Relaxed crystal structures

RuCu2Zn5 (I4/mmm), relaxed in r2SCAN:
{"group": "I4/mmm", "cell": {"a": 3.781, "c": 14.466}, "sites": [["Ru", "2a", 0, 0, 0], ["Cu", "4e", 0, 0, 0.2452], ["Zn", "2b", 0, 0, 0.5], ["Zn", "8g", 0, 0.5, 0.1298]]}

RuCu2Zn5 (I4/mmm), relaxed in r2SCAN:
{"group": "I4/mmm", "cell": {"a": 6.097, "c": 5.637}, "sites": [["Ru", "2a", 0, 0, 0], ["Zn", "2b", 0, 0, 0.5], ["Cu", "4c", 0, 0.5, 0], ["Zn", "8f", 0.25, 0.25, 0.25]]}

Pt4BeZn3 (P4/mmm), relaxed in r2SCAN:
{"group": "P4/mmm", "cell": {"a": 2.817, "c": 13.564}, "sites": [["Pt", "2g", 0, 0, 0.1057], ["Pt", "2g", 0, 0, 0.3693], ["Be", "1c", 0.5, 0.5, 0], ["Zn", "1d", 0.5, 0.5, 0.5], ["Zn", "2h", 0.5, 0.5, 0.239]]}

Ba3CuZn3 (C2/m), relaxed in r2SCAN:
{"group": "C2/m", "cell": {"a": 12.165, "b": 4.549, "c": 16.658, "beta": 110.89}, "sites": [["Ba", "4i", 0.024, 0, 0.3973], ["Ba", "4i", 0.1007, 0, 0.9173], ["Ba", "4i", 0.2517, 0, 0.2407], ["Cu", "4i", 0.2686, 0, 0.603], ["Zn", "4i", 0.3086, 0, 0.4587], ["Zn", "4i", 0.4039, 0, 0.9205], ["Zn", "4i", 0.44, 0, 0.7517]]}

Ba3CuZn3 (Imm2), relaxed in r2SCAN:
{"group": "Imm2", "cell": {"a": 4.669, "b": 4.694, "c": 20.34}, "sites": [["Ba", "2b", 0, 0.5, 0], ["Ba", "2a", 0, 0, 0.1745], ["Ba", "2a", 0, 0, 0.8164], ["Cu", "2b", 0, 0.5, 0.5628], ["Zn", "2b", 0, 0.5, 0.4382], ["Zn", "2a", 0, 0, 0.6221], ["Zn", "2a", 0, 0, 0.3723]]}

Y2Co2Zn (Immm), relaxed in r2SCAN:
{"group": "Immm", "cell": {"a": 4.35, "b": 4.923, "c": 8.695}, "sites": [["Y", "4i", 0, 0, 0.3062], ["Co", "4g", 0, 0.2591, 0], ["Zn", "2b", 0, 0.5, 0.5]]}

Y2Co2Zn (Immm), relaxed in PBEsol:
{"group": "Immm", "cell": {"a": 4.038, "b": 5.357, "c": 8.095}, "sites": [["Y", "4i", 0, 0, 0.2908], ["Co", "4g", 0, 0.2899, 0], ["Zn", "2b", 0, 0.5, 0.5]]}
